Relaxed point defects in CoIrP4 (P21)

Each is one defect in a periodic cell, named by the atoms that it adds and removes. Nearby atoms may have rearranged, and its site needn't be the most stable one. Unless it was free, the lattice is the bulk crystal's, which may come from another functional.

One Co vacancy (Co11Ir12P48, charge -3), loosely relaxed in r2SCAN:
71
Lattice="1.1752 0 10.5936 7.9055 -5.6841 -5.2667 7.9055 5.6841 -5.2667" pbc="T T T"
Ir 13.259 -0.013 -8.086
P 12.662 -2.158 -7.517
P 12.995 0.719 -5.801
P 9.923 -3.541 -5.567
P 9.94 2.098 -5.573
Co 12.11 -2.8 -5.482
Co 12.101 2.85 -5.482
Co 9.364 0.018 -5.048
Co 15.049 0.004 -4.982
P 11.519 -0.729 -4.941
P 8.496 -2.089 -4.713
P 8.463 3.514 -4.732
P 6.133 -3.503 -3.324
P 6.131 2.185 -3.327
P 11.785 2.19 -3.31
P 8.787 -5.027 -3.122
P 8.825 0.675 -3.002
P 14.546 0.67 -2.916
Ir 5.362 -0.004 -2.834
Ir 11.014 -0.011 -2.812
Ir 8.214 -2.85 -2.411
Ir 8.222 2.815 -2.412
P 4.765 -2.164 -2.255
P 10.391 3.539 -2.253
P 10.398 -2.173 -2.238
P 7.451 -0.668 -1.921
P 13.115 -0.666 -1.898
P 7.498 5.053 -1.948
P 5.053 0.717 -0.55
P 10.72 0.725 -0.531
P 7.712 -3.583 -0.286
P 7.711 2.112 -0.285
P 13.356 2.105 -0.275
Co 9.855 -2.833 -0.18
Co 9.862 2.859 -0.176
P 3.516 -0.712 0.23
Co 7.128 0.02 0.245
P 9.267 -0.736 0.347
Co 12.755 0.007 0.26
P 14.937 -0.71 0.352
P 9.281 4.954 0.403
P 6.245 -2.116 0.581
P 11.919 -2.123 0.594
P 6.276 3.578 0.59
P 3.869 2.172 1.944
P 9.558 -3.505 2.012
P 9.551 2.185 1.994
P 6.583 0.677 2.282
P 12.253 0.666 2.297
Ir 3.106 -0.015 2.434
Ir 8.776 -0.011 2.48
Ir 5.983 -2.853 2.863
Ir 11.651 -2.836 2.891
Ir 5.981 2.831 2.859
Ir 11.671 2.815 2.883
P 8.168 -2.167 3.068
P 8.18 3.516 3.087
P 5.198 -0.662 3.324
P 10.875 -0.66 3.386
P 2.791 0.719 4.701
P 8.471 0.72 4.76
P 8.441 -4.904 4.857
P 5.448 2.098 4.983
Co 7.562 -2.807 5.106
Co 7.59 2.818 5.096
Co 4.877 0.017 5.511
P 6.996 -0.726 5.618
P 4.014 -2.117 5.868
P 4.35 0.679 7.562
Ir 0.93 -0.011 7.837
P 3.116 -0.68 8.715

One Ir vacancy (Co12Ir11P48, charge -1), loosely relaxed in r2SCAN:
71
Lattice="1.1752 0 10.5936 7.9055 -5.6841 -5.2667 7.9055 5.6841 -5.2667" pbc="T T T"
Ir 13.274 -0.001 -8.103
P 12.665 -2.163 -7.527
P 12.965 0.735 -5.819
P 9.968 -3.603 -5.568
P 9.96 2.116 -5.566
Co 12.115 -2.835 -5.487
Co 9.384 0.011 -5.039
Co 15.001 0.011 -5.019
P 11.523 -0.742 -4.947
P 8.518 -2.142 -4.69
P 8.507 3.582 -4.695
P 6.154 -3.501 -3.317
P 6.13 2.171 -3.326
P 11.797 2.188 -3.272
P 8.837 0.678 -2.994
P 14.483 0.676 -2.986
P 9.04 -5.028 -2.878
Ir 5.339 -0.01 -2.835
Ir 11.032 -0.022 -2.821
Ir 8.253 -2.856 -2.4
Ir 8.25 2.841 -2.421
P 10.434 -2.19 -2.258
P 4.74 -2.149 -2.255
P 10.458 3.574 -2.257
P 7.444 -0.665 -1.948
P 13.117 -0.665 -1.897
P 7.493 5.044 -1.93
P 5.045 0.703 -0.532
P 10.719 0.729 -0.549
P 7.679 -3.569 -0.289
P 7.705 2.103 -0.301
P 13.367 2.122 -0.251
Co 4.183 -2.798 -0.172
Co 9.825 -2.824 -0.206
Co 9.845 2.849 -0.207
Co 1.461 0.009 0.217
P 9.259 -0.73 0.333
Co 7.109 0.009 0.253
Co 12.776 0.021 0.27
P 9.199 4.927 0.31
P 3.514 -0.702 0.404
P 14.939 -0.736 0.362
P 6.247 -2.109 0.602
P 11.884 -2.097 0.61
P 6.247 3.555 0.582
P 3.905 2.121 1.934
P 9.56 -3.515 1.962
P 9.542 2.181 1.972
P 6.602 0.679 2.316
P 12.261 0.691 2.32
Ir 8.804 -0.009 2.465
Ir 8.76 5.669 2.455
Ir 6.021 -2.866 2.891
Ir 11.648 -2.852 2.892
Ir 5.979 2.829 2.871
Ir 11.638 2.841 2.896
P 8.214 -2.183 3.052
P 8.16 3.52 3.05
P 10.883 -0.663 3.392
P 5.578 -0.69 3.672
P 2.626 0.741 4.622
P 8.516 0.727 4.75
P 8.495 -4.969 4.763
P 5.381 2.133 4.975
Co 7.641 -2.855 5.104
Co 7.601 2.846 5.106
Co 4.567 0.084 5.436
P 6.993 -0.724 5.482
P 3.941 -2.106 5.864
P 4.312 0.677 7.513
P 2.949 -0.645 8.645

One Ir vacancy (Co12Ir11P48, charge -3), loosely relaxed in r2SCAN:
71
Lattice="1.1752 0 10.5936 7.9055 -5.6841 -5.2667 7.9055 5.6841 -5.2667" pbc="T T T"
Ir 13.288 0.008 -8.099
P 12.67 -2.154 -7.518
P 12.97 0.74 -5.811
P 9.994 -3.605 -5.578
P 9.965 2.114 -5.573
Co 12.108 -2.796 -5.472
Co 9.367 0.006 -5.044
Co 15.003 0.01 -5.005
P 11.51 -0.729 -4.946
P 8.503 -2.146 -4.707
P 8.538 3.577 -4.68
P 6.169 -3.481 -3.293
P 6.133 2.172 -3.283
P 11.752 2.177 -3.275
P 8.846 0.675 -2.996
P 14.511 0.692 -2.96
Ir 11.032 -0.014 -2.804
Ir 5.408 0.002 -2.672
Ir 8.286 -2.865 -2.402
Ir 8.25 2.826 -2.401
P 10.459 -2.168 -2.241
P 4.769 -2.134 -2.197
P 10.444 3.533 -2.151
P 7.509 -0.681 -1.94
P 13.138 -0.649 -1.896
P 7.506 5.043 -1.908
P 10.725 0.718 -0.514
P 5.063 0.725 -0.429
P 7.701 -3.574 -0.285
P 7.715 2.099 -0.281
P 13.361 2.131 -0.282
Co 4.199 -2.82 -0.155
Co 9.824 -2.82 -0.191
Co 9.83 2.806 -0.161
Co 7.17 0.016 0.241
Co 1.554 -0.003 0.252
Co 12.797 0.019 0.264
P 9.212 4.927 0.334
P 9.259 -0.731 0.355
P 14.963 -0.734 0.373
P 6.276 -2.116 0.56
P 11.914 -2.145 0.577
P 3.684 -0.712 0.646
P 6.255 3.569 0.574
P 9.557 -3.5 1.99
P 3.905 2.18 1.954
P 9.55 2.174 2.021
P 6.536 0.687 2.22
P 12.266 0.692 2.311
Ir 8.74 -0.016 2.514
P 1.255 0.634 2.519
Ir 5.966 -2.849 2.831
Ir 6.007 2.867 2.847
Ir 11.668 -2.862 2.86
Ir 11.667 2.855 2.895
P 4.941 -0.688 2.973
P 8.148 -2.162 3.076
P 8.19 3.523 3.079
P 10.871 -0.677 3.37
P 2.543 0.733 4.511
P 8.515 -4.957 4.789
P 8.423 0.689 4.802
P 5.407 2.062 4.91
Co 7.574 -2.811 5.124
Co 4.596 0.016 5.124
Co 7.613 2.841 5.124
P 6.814 -0.67 5.657
P 3.968 -2.102 5.815
P 4.407 0.64 7.401
Ir 0.887 -0.009 7.741
P 3.012 -0.616 8.634

One Ir vacancy (Co12Ir11P48, charge +2, atomic moments summing to 0.6 μB), loosely relaxed in r2SCAN:
71
Lattice="1.1752 0 10.5936 7.9055 -5.6841 -5.2667 7.9055 5.6841 -5.2667" pbc="T T T"
Ir 13.282 0 -8.096
P 12.661 -2.152 -7.521
P 12.985 0.734 -5.823
P 9.95 -3.591 -5.566
P 9.94 2.101 -5.574
Co 12.104 -2.824 -5.482
P 11.514 -0.721 -4.957
Co 9.367 0.008 -5.043
Co 15.025 0.016 -5.014
P 8.508 -2.128 -4.687
P 8.512 3.586 -4.697
P 6.153 -3.51 -3.317
P 6.138 2.178 -3.314
P 11.811 2.163 -3.328
P 8.831 0.696 -3.004
P 14.495 0.668 -2.973
P 9.046 -5.008 -2.86
Ir 5.335 -0.015 -2.856
Ir 11.015 -0.013 -2.815
Ir 8.251 -2.843 -2.399
Ir 8.279 2.868 -2.422
P 4.742 -2.166 -2.266
P 10.412 -2.154 -2.215
P 10.509 3.48 -2.197
P 7.433 -0.656 -1.937
P 13.124 -0.664 -1.889
P 7.504 5.056 -1.916
P 5.049 0.727 -0.505
P 10.734 0.723 -0.52
P 7.694 -3.572 -0.283
P 7.729 2.113 -0.298
P 13.378 2.098 -0.254
Co 4.183 -2.8 -0.198
Co 9.841 -2.815 -0.187
Co 9.882 2.858 -0.188
Co 1.491 0.009 0.241
Co 7.115 0.012 0.231
P 3.504 -0.738 0.252
Co 12.792 0.007 0.273
P 9.247 4.945 0.332
P 9.261 -0.724 0.356
P 14.951 -0.731 0.368
P 6.255 -2.116 0.579
P 11.913 -2.12 0.609
P 6.264 3.562 0.577
P 3.924 2.303 1.931
P 9.539 -3.5 1.986
P 9.528 2.164 1.99
P 6.517 0.663 2.261
P 12.257 0.67 2.319
Ir 8.728 -0.019 2.484
Ir 5.969 -2.869 2.872
Ir 11.644 -2.859 2.894
Ir 5.981 2.824 2.876
Ir 11.636 2.818 2.895
P 8.157 -2.17 3.067
P 8.165 3.527 3.056
P 5.161 -0.753 3.378
P 10.85 -0.669 3.381
P 2.657 0.769 4.642
P 8.5 -4.959 4.769
P 8.483 0.724 4.758
P 5.464 2.111 4.997
Co 7.611 -2.832 5.108
Co 7.622 2.857 5.106
Co 4.791 0.016 5.441
P 7.014 -0.734 5.618
P 4.002 -2.133 5.882
P 4.319 0.68 7.544
Ir 0.867 -0.007 7.738
P 2.959 -0.671 8.637

One Ir vacancy (Co12Ir11P48, charge -2, atomic moments summing to 0.7 μB), loosely relaxed in r2SCAN:
71
Lattice="1.1752 0 10.5936 7.9055 -5.6841 -5.2667 7.9055 5.6841 -5.2667" pbc="T T T"
Ir 13.281 -0.002 -8.106
P 12.666 -2.163 -7.529
P 12.969 0.731 -5.823
P 9.975 -3.609 -5.567
P 9.968 2.118 -5.565
Co 12.112 -2.823 -5.492
Co 9.384 0.011 -5.04
Co 14.996 0.008 -5.015
P 11.524 -0.74 -4.945
P 8.522 -2.149 -4.691
P 8.519 3.584 -4.687
P 6.164 -3.503 -3.318
P 6.125 2.172 -3.331
P 11.782 2.201 -3.272
P 8.834 0.675 -2.993
P 14.484 0.679 -2.984
P 9.108 -5.035 -2.818
Ir 5.338 -0.009 -2.846
Ir 11.028 -0.017 -2.819
Ir 8.26 -2.856 -2.396
Ir 8.243 2.829 -2.416
P 4.747 -2.151 -2.26
P 10.444 -2.187 -2.261
P 10.45 3.587 -2.231
P 7.441 -0.668 -1.951
P 13.116 -0.658 -1.896
P 7.505 5.042 -1.925
P 5.037 0.692 -0.546
P 10.712 0.731 -0.547
P 7.677 -3.568 -0.285
P 7.697 2.099 -0.298
P 13.365 2.127 -0.252
Co 4.194 -2.822 -0.193
Co 9.818 -2.816 -0.2
Co 9.829 2.834 -0.195
Co 1.472 0.003 0.214
P 9.252 -0.728 0.331
Co 7.106 0.007 0.253
Co 12.775 0.024 0.27
P 9.198 4.929 0.319
P 3.56 -0.713 0.423
P 14.943 -0.733 0.36
P 6.239 -2.112 0.598
P 11.881 -2.096 0.608
P 6.243 3.556 0.582
P 3.899 2.12 1.932
P 9.56 -3.516 1.961
P 9.542 2.182 1.981
P 6.595 0.685 2.31
P 12.265 0.691 2.318
Ir 8.8 -0.008 2.466
Ir 8.76 5.669 2.46
Ir 6.017 -2.862 2.889
Ir 11.647 -2.85 2.89
Ir 5.982 2.841 2.87
Ir 11.643 2.843 2.892
P 8.211 -2.185 3.05
P 8.164 3.521 3.056
P 10.883 -0.661 3.389
P 5.569 -0.687 3.665
P 2.581 0.747 4.586
P 8.515 0.727 4.749
P 8.502 -4.971 4.772
P 5.371 2.134 4.966
Co 7.641 -2.855 5.102
Co 7.602 2.846 5.106
Co 4.545 0.086 5.415
P 6.994 -0.725 5.477
P 3.93 -2.104 5.859
P 4.307 0.674 7.499
P 2.954 -0.642 8.658

One P vacancy (Co12Ir12P47, charge -3, atomic moments summing to 1.7 μB), relaxed in r2SCAN:
71
Lattice="1.1752 0 10.5936 7.9055 -5.6841 -5.2667 7.9055 5.6841 -5.2667" pbc="T T T"
Ir 13.249 -0.007 -8.104
P 12.65 -2.161 -7.517
P 12.986 0.744 -5.818
P 9.981 2.153 -5.571
P 9.938 -3.487 -5.459
Co 12.151 -2.824 -5.483
Co 9.453 0.119 -5.051
P 11.535 -0.717 -4.954
Co 15.044 0.015 -5.036
P 8.513 3.586 -4.709
P 6.133 -3.492 -3.343
P 6.119 2.184 -3.331
P 11.771 2.184 -3.309
P 8.816 -5.006 -3.015
P 8.813 0.675 -3.019
P 14.48 0.684 -2.99
Ir 5.345 -0.005 -2.825
Ir 10.993 -0.01 -2.823
Ir 8.161 -2.893 -2.406
Ir 8.213 2.825 -2.414
P 4.746 -2.158 -2.263
P 10.341 -2.179 -2.294
P 10.397 3.522 -2.234
P 7.445 -0.686 -1.96
P 13.092 -0.67 -1.916
P 7.445 5.016 -1.939
P 5.071 0.738 -0.551
P 10.72 0.713 -0.533
P 7.739 -3.563 -0.308
P 7.716 2.102 -0.286
P 13.35 2.102 -0.29
Co 4.219 -2.797 -0.22
Co 9.85 2.859 -0.183
Co 9.874 -2.837 -0.149
Co 1.48 0.013 0.215
Co 7.131 0.01 0.234
P 3.604 -0.715 0.32
Co 12.769 0.001 0.258
P 9.276 -0.75 0.363
P 14.938 -0.73 0.36
P 9.276 4.954 0.354
P 6.275 -2.112 0.571
P 11.93 -2.129 0.621
P 6.274 3.562 0.591
P 9.54 -3.485 2.029
P 3.863 2.19 1.95
P 9.534 2.178 1.99
P 6.584 0.671 2.29
P 12.233 0.677 2.307
Ir 3.1 -0.008 2.461
Ir 8.764 -0.013 2.486
Ir 8.757 5.679 2.481
Ir 5.95 -2.857 2.827
Ir 11.645 -2.857 2.926
Ir 5.974 2.825 2.867
Ir 11.637 2.847 2.875
P 8.159 3.523 3.063
P 8.184 -2.176 3.171
P 5.205 -0.67 3.359
P 10.863 -0.666 3.418
P 2.826 0.736 4.746
P 8.464 -4.912 4.768
P 8.513 0.692 4.791
P 5.469 2.102 5.002
Co 7.469 -2.896 5.12
Co 7.627 2.856 5.108
Co 4.878 0.014 5.523
P 7.079 -0.787 5.659
P 4.005 -2.122 5.854
P 4.335 0.691 7.585
P 2.956 -0.646 8.651

One P vacancy (Co12Ir12P47, charge +2, atomic moments summing to 0.8 μB), loosely relaxed in r2SCAN:
71
Lattice="1.1752 0 10.5936 7.9055 -5.6841 -5.2667 7.9055 5.6841 -5.2667" pbc="T T T"
Ir 13.241 -0.007 -8.102
P 12.638 -2.145 -7.513
P 12.999 0.737 -5.819
P 10.199 -3.82 -5.668
P 9.968 2.151 -5.592
Co 12.114 -2.828 -5.461
Co 9.45 0.138 -5.058
Co 15.047 0.02 -5.032
P 11.56 -0.707 -4.937
P 8.487 3.555 -4.698
P 6.107 -3.503 -3.334
P 6.096 2.189 -3.324
P 11.78 2.18 -3.294
P 8.818 -5.01 -2.973
P 8.805 0.686 -3.003
P 14.479 0.686 -2.981
Ir 5.326 0.008 -2.822
Ir 10.977 -0.017 -2.836
Ir 16.659 -0.006 -2.791
Ir 8.143 -2.886 -2.364
Ir 8.205 2.835 -2.414
P 4.735 -2.147 -2.257
P 10.361 -2.17 -2.236
P 10.394 3.519 -2.23
P 7.419 -0.67 -1.936
P 13.081 -0.661 -1.914
P 7.432 5.014 -1.934
P 5.088 0.721 -0.54
P 10.715 0.728 -0.538
P 7.75 -3.571 -0.264
P 7.714 2.109 -0.284
P 13.344 2.108 -0.281
Co 4.211 -2.829 -0.208
Co 9.876 -2.82 -0.177
Co 9.853 2.861 -0.191
Co 1.487 0.016 0.222
Co 7.13 0.022 0.242
Co 12.774 0.012 0.255
P 3.651 -0.755 0.356
P 9.273 -0.727 0.36
P 14.932 -0.732 0.361
P 9.281 4.952 0.352
P 6.263 -2.101 0.574
P 11.921 -2.116 0.617
P 6.271 3.575 0.603
P 9.523 -3.487 2.004
P 3.858 2.185 1.974
P 9.524 2.182 1.97
P 6.581 0.69 2.297
P 12.238 0.688 2.292
Ir 3.096 -0.016 2.459
Ir 8.76 0.002 2.487
Ir 5.964 -2.854 2.86
Ir 11.604 -2.836 2.948
Ir 5.966 2.841 2.881
Ir 11.632 2.84 2.873
P 8.167 -2.155 3.116
P 8.153 3.525 3.051
P 5.205 -0.662 3.36
P 10.85 -0.619 3.382
P 2.83 0.734 4.743
P 8.47 -4.952 4.755
P 8.511 0.74 4.774
P 5.477 2.106 5.011
Co 7.526 -2.869 5.131
Co 7.615 2.863 5.101
Co 4.89 0.023 5.525
P 7.069 -0.743 5.665
P 4 -2.105 5.858
P 4.324 0.686 7.555
P 2.94 -0.667 8.612

One P vacancy (Co12Ir12P47, charge -2, atomic moments summing to 2.6 μB), relaxed in r2SCAN:
71
Lattice="1.1752 0 10.5936 7.9055 -5.6841 -5.2667 7.9055 5.6841 -5.2667" pbc="T T T"
Ir 13.245 -0.012 -8.099
P 12.644 -2.162 -7.516
P 12.985 0.74 -5.813
P 9.981 2.151 -5.571
P 9.943 -3.531 -5.501
Co 12.127 -2.824 -5.477
Co 15.042 0.017 -5.033
Co 9.451 0.119 -5.048
P 11.531 -0.716 -4.947
P 8.513 3.578 -4.707
P 6.116 -3.502 -3.314
P 6.119 2.188 -3.328
P 11.776 2.185 -3.306
P 8.813 -5.004 -3.009
P 8.816 0.681 -3.016
P 14.483 0.682 -2.985
Ir 5.343 0 -2.83
Ir 10.995 -0.007 -2.819
Ir 8.155 -2.89 -2.416
Ir 8.215 2.828 -2.412
P 10.334 -2.174 -2.303
P 4.742 -2.15 -2.257
P 10.399 3.525 -2.233
P 7.443 -0.681 -1.961
P 13.092 -0.669 -1.913
P 7.443 5.015 -1.935
P 5.069 0.74 -0.549
P 10.722 0.716 -0.532
P 7.733 -3.565 -0.312
P 7.714 2.103 -0.287
P 13.359 2.103 -0.281
Co 4.22 -2.8 -0.216
Co 9.868 -2.834 -0.162
Co 9.856 2.858 -0.185
Co 1.477 0.01 0.221
Co 7.129 0.011 0.234
P 3.612 -0.72 0.322
Co 12.779 0.003 0.262
P 9.276 4.952 0.35
P 9.274 -0.747 0.359
P 14.935 -0.739 0.366
P 6.27 -2.111 0.578
P 11.924 -2.127 0.615
P 6.268 3.564 0.591
P 9.538 -3.492 2.015
P 3.865 2.195 1.959
P 9.536 2.176 1.985
P 6.584 0.676 2.288
P 12.231 0.676 2.312
Ir 3.097 -0.005 2.455
Ir 8.762 -0.013 2.486
Ir 8.759 5.673 2.477
Ir 5.96 -2.855 2.844
Ir 11.637 -2.858 2.922
Ir 5.976 2.828 2.869
Ir 11.638 2.847 2.877
P 8.174 -2.174 3.137
P 8.16 3.519 3.059
P 5.203 -0.667 3.356
P 10.858 -0.664 3.418
P 2.824 0.737 4.741
P 8.483 -4.955 4.766
P 8.519 0.699 4.788
P 5.469 2.107 5
Co 7.535 -2.884 5.138
Co 7.625 2.857 5.107
Co 4.881 0.016 5.523
P 7.064 -0.751 5.652
P 4.012 -2.12 5.859
P 4.334 0.691 7.581
P 2.959 -0.651 8.648

One P vacancy (Co12Ir12P47, charge -4, atomic moments summing to 0.9 μB), relaxed in r2SCAN:
71
Lattice="1.1752 0 10.5936 7.9055 -5.6841 -5.2667 7.9055 5.6841 -5.2667" pbc="T T T"
Ir 13.249 -0.006 -8.099
P 12.654 -2.163 -7.517
P 12.985 0.748 -5.816
P 9.985 2.155 -5.572
P 9.921 -3.476 -5.475
Co 12.15 -2.823 -5.484
Co 9.453 0.12 -5.051
P 11.533 -0.716 -4.953
Co 15.041 0.016 -5.04
P 8.519 3.587 -4.708
P 6.136 -3.488 -3.343
P 6.122 2.182 -3.328
P 11.768 2.186 -3.307
P 8.813 -4.995 -3.021
P 8.815 0.677 -3.019
P 14.48 0.683 -2.994
Ir 5.351 -0.007 -2.815
Ir 10.994 -0.007 -2.82
Ir 8.15 -2.892 -2.411
Ir 8.218 2.827 -2.417
P 4.75 -2.162 -2.262
P 10.328 -2.181 -2.297
P 10.398 3.525 -2.229
P 7.451 -0.69 -1.965
P 13.091 -0.67 -1.919
P 7.448 5.021 -1.942
P 5.068 0.74 -0.548
P 10.718 0.709 -0.53
P 7.746 -3.563 -0.318
P 7.716 2.101 -0.289
P 13.349 2.1 -0.295
Co 4.219 -2.793 -0.216
Co 9.851 2.86 -0.178
Co 9.884 -2.84 -0.119
Co 1.481 0.011 0.213
Co 7.132 0.008 0.232
P 3.6 -0.712 0.319
Co 12.771 -0.001 0.252
P 9.275 -0.756 0.369
P 14.938 -0.73 0.364
P 9.272 4.956 0.355
P 6.28 -2.117 0.568
P 11.941 -2.132 0.616
P 6.274 3.562 0.585
P 9.541 -3.486 2.041
P 3.853 2.198 1.954
P 9.531 2.178 1.996
P 6.584 0.672 2.284
P 12.234 0.675 2.303
Ir 3.098 -0.005 2.462
Ir 8.765 -0.015 2.494
Ir 8.758 5.677 2.486
Ir 5.947 -2.856 2.816
Ir 11.654 -2.863 2.92
Ir 5.971 2.825 2.853
Ir 11.634 2.845 2.87
P 8.156 3.52 3.069
P 8.18 -2.179 3.179
P 5.204 -0.668 3.354
P 10.869 -0.671 3.415
P 2.823 0.74 4.748
P 8.462 -4.911 4.773
P 8.512 0.688 4.799
P 5.475 2.106 4.998
Co 7.459 -2.902 5.124
Co 7.636 2.857 5.119
Co 4.879 0.012 5.514
P 7.072 -0.791 5.663
P 4.007 -2.123 5.849
P 4.339 0.685 7.578
P 2.959 -0.645 8.65

One interstitial Co atom (Co13Ir12P48, charge +1, atomic moments summing to 1.9 μB), relaxed in r2SCAN:
73
Lattice="1.1752 0 10.5936 7.9055 -5.6841 -5.2667 7.9055 5.6841 -5.2667" pbc="T T T"
Ir 13.245 -0.014 -8.094
P 12.653 -2.163 -7.51
P 12.968 0.714 -5.808
P 10.117 -3.77 -5.662
P 9.964 2.097 -5.577
Co 12.123 -2.843 -5.463
Co 12.123 2.836 -5.466
Co 9.346 0.039 -5.031
Co 15.031 0.006 -5.014
P 11.506 -0.751 -4.929
P 8.519 3.536 -4.703
Co 8.299 -3.883 -4.641
P 8.28 -1.824 -4.594
P 6.098 -3.506 -3.296
P 6.121 2.188 -3.315
P 11.774 2.175 -3.304
P 8.829 0.704 -2.965
P 14.454 0.679 -2.995
P 8.864 -5.015 -2.912
Ir 5.342 0.002 -2.813
Ir 10.997 -0.011 -2.809
Ir 8.202 -2.812 -2.35
Ir 8.219 2.836 -2.402
P 10.406 -2.158 -2.213
P 4.73 -2.145 -2.235
P 10.408 3.516 -2.218
P 13.092 -0.671 -1.9
P 7.432 -0.633 -1.886
P 7.426 5.015 -1.911
P 5.101 0.718 -0.527
P 10.72 0.726 -0.523
P 7.713 2.11 -0.275
P 13.32 2.11 -0.271
P 7.722 -3.578 -0.248
Co 9.862 -2.825 -0.172
Co 9.851 2.853 -0.179
Co 1.623 -0.145 0.14
Co 7.14 0.019 0.264
Co 12.762 0.005 0.269
P 9.276 4.945 0.349
P 3.682 -0.767 0.361
P 14.884 -0.764 0.378
P 9.276 -0.736 0.362
P 6.264 -2.119 0.601
P 11.909 -2.119 0.607
P 6.26 3.562 0.601
P 9.533 -3.504 1.998
P 3.872 2.172 1.975
P 9.54 2.175 1.98
P 6.583 0.681 2.303
P 12.234 0.666 2.317
Ir 3.124 -0.027 2.495
Ir 8.768 -0.007 2.484
Ir 8.755 5.663 2.476
Ir 5.962 -2.851 2.874
Ir 11.648 -2.859 2.881
Ir 5.97 2.829 2.88
Ir 11.642 2.815 2.885
P 8.139 -2.15 3.044
P 8.156 3.51 3.051
P 5.216 -0.665 3.372
P 10.862 -0.678 3.394
P 8.255 -4.942 4.63
P 8.468 0.77 4.745
P 2.833 0.729 4.76
P 5.462 2.104 5.004
Co 7.512 -2.788 5.085
Co 7.611 2.856 5.101
Co 4.881 0.015 5.533
P 7.022 -0.693 5.646
P 3.996 -2.115 5.873
P 4.337 0.677 7.553
P 2.971 -0.696 8.6

One interstitial Co atom (Co13Ir12P48, charge -1), loosely relaxed in r2SCAN:
73
Lattice="1.1752 0 10.5936 7.9055 -5.6841 -5.2667 7.9055 5.6841 -5.2667" pbc="T T T"
Ir 13.245 -0.017 -8.099
P 12.656 -2.166 -7.508
P 12.968 0.714 -5.815
P 10.093 -3.769 -5.639
P 9.968 2.106 -5.576
Co 12.132 2.832 -5.469
Co 15.025 -0.001 -5.018
Co 9.361 0.051 -5.036
P 11.507 -0.752 -4.937
Co 8.283 -3.87 -4.656
P 8.533 3.563 -4.705
P 8.31 -1.831 -4.615
P 6.126 -3.509 -3.329
P 6.123 2.188 -3.312
P 11.77 2.178 -3.305
P 8.858 -5.011 -2.984
P 8.825 0.703 -2.971
P 14.455 0.679 -2.991
Ir 5.341 0.003 -2.803
Ir 10.995 -0.013 -2.81
Ir 8.218 2.836 -2.403
Ir 8.193 -2.806 -2.334
P 4.741 -2.158 -2.238
P 10.395 -2.166 -2.219
P 10.407 3.523 -2.218
P 13.09 -0.669 -1.902
P 7.431 -0.636 -1.889
P 7.435 5.029 -1.927
P 5.101 0.71 -0.518
P 10.714 0.722 -0.522
P 7.715 -3.591 -0.255
P 7.714 2.109 -0.275
P 13.317 2.113 -0.267
Co 9.857 -2.825 -0.166
Co 4.229 2.838 -0.198
Co 9.849 2.854 -0.177
Co 1.669 -0.172 0.151
Co 7.145 0.02 0.265
Co 12.752 0.004 0.267
P 3.682 -0.771 0.371
P 14.889 -0.763 0.373
P 9.272 -0.737 0.364
P 9.272 4.948 0.351
P 6.264 -2.125 0.601
P 11.906 -2.123 0.609
P 6.26 3.559 0.599
P 9.53 -3.506 2.01
P 3.868 2.167 1.969
P 9.538 2.179 1.986
P 6.584 0.678 2.304
P 12.236 0.672 2.315
Ir 3.133 -0.023 2.516
Ir 8.771 -0.007 2.49
Ir 8.74 5.662 2.467
Ir 5.958 -2.851 2.866
Ir 11.657 -2.861 2.875
Ir 5.968 2.828 2.877
Ir 11.641 2.825 2.884
P 8.138 -2.155 3.06
P 8.156 3.513 3.057
P 5.221 -0.664 3.374
P 10.873 -0.679 3.394
P 8.296 -4.95 4.662
P 2.823 0.731 4.762
P 8.468 0.768 4.754
P 5.461 2.103 5.005
Co 7.461 -2.774 5.087
Co 7.604 2.851 5.104
Co 4.874 0.021 5.536
P 7.025 -0.703 5.656
P 3.992 -2.111 5.872
P 4.329 0.67 7.559
P 2.944 -0.679 8.625

One interstitial Co atom (Co13Ir12P48, charge -3), loosely relaxed in r2SCAN:
73
Lattice="1.1752 0 10.5936 7.9055 -5.6841 -5.2667 7.9055 5.6841 -5.2667" pbc="T T T"
Ir 13.261 -0.001 -8.092
P 12.658 -2.162 -7.507
P 13.011 0.76 -5.824
P 9.917 -3.591 -5.625
P 9.959 2.081 -5.593
Co 9.293 0.019 -5.162
Co 15.049 0.019 -5.044
P 11.528 -0.666 -4.939
P 8.343 -2.085 -4.824
P 8.513 3.548 -4.716
Co 10.314 -2.15 -4.082
P 6.106 -3.494 -3.326
P 6.13 2.187 -3.323
P 11.769 2.166 -3.285
P 8.877 0.671 -3.051
P 8.828 -4.997 -3.022
P 14.505 0.675 -2.991
Ir 5.353 -0.007 -2.821
Ir 11.07 0.006 -2.675
Ir 8.197 -2.843 -2.473
Ir 8.234 2.822 -2.434
P 4.743 -2.155 -2.241
P 10.405 3.513 -2.219
P 10.489 -2.172 -1.995
P 7.475 -0.647 -1.97
P 13.176 -0.675 -1.906
P 7.457 5.018 -1.947
P 5.068 0.747 -0.534
P 10.734 0.719 -0.469
P 7.734 -3.563 -0.32
P 7.725 2.102 -0.302
P 13.36 2.101 -0.283
Co 4.211 -2.823 -0.201
Co 9.864 2.845 -0.164
Co 4.333 2.888 -0.238
Co 9.834 -2.856 -0.075
Co 1.46 -0.006 0.198
Co 7.128 0.004 0.213
P 3.611 -0.725 0.335
Co 12.811 0.007 0.258
P 9.258 -0.754 0.369
P 14.933 -0.748 0.369
P 9.265 4.937 0.359
P 6.263 -2.122 0.556
P 11.962 -2.119 0.599
P 6.285 3.564 0.58
P 9.523 -3.514 2.031
P 9.537 2.168 1.989
P 3.871 2.177 2.078
P 6.573 0.67 2.267
P 12.25 0.675 2.287
Ir 3.103 -0.019 2.485
Ir 8.745 -0.016 2.477
Ir 8.776 5.665 2.493
Ir 5.963 -2.861 2.844
Ir 11.643 -2.861 2.822
Ir 6.007 2.822 2.862
Ir 11.641 2.826 2.864
P 8.136 -2.169 3.043
P 8.179 3.508 3.061
P 5.202 -0.671 3.348
P 10.866 -0.676 3.311
P 8.45 0.724 4.743
P 8.468 -4.969 4.769
P 2.807 0.71 4.773
P 5.485 2.103 4.997
Co 7.546 -2.826 5.091
Co 7.63 2.846 5.111
Co 4.868 0.005 5.514
P 6.996 -0.724 5.628
P 4.014 -2.127 5.859
P 4.344 0.679 7.563
P 2.97 -0.671 8.636
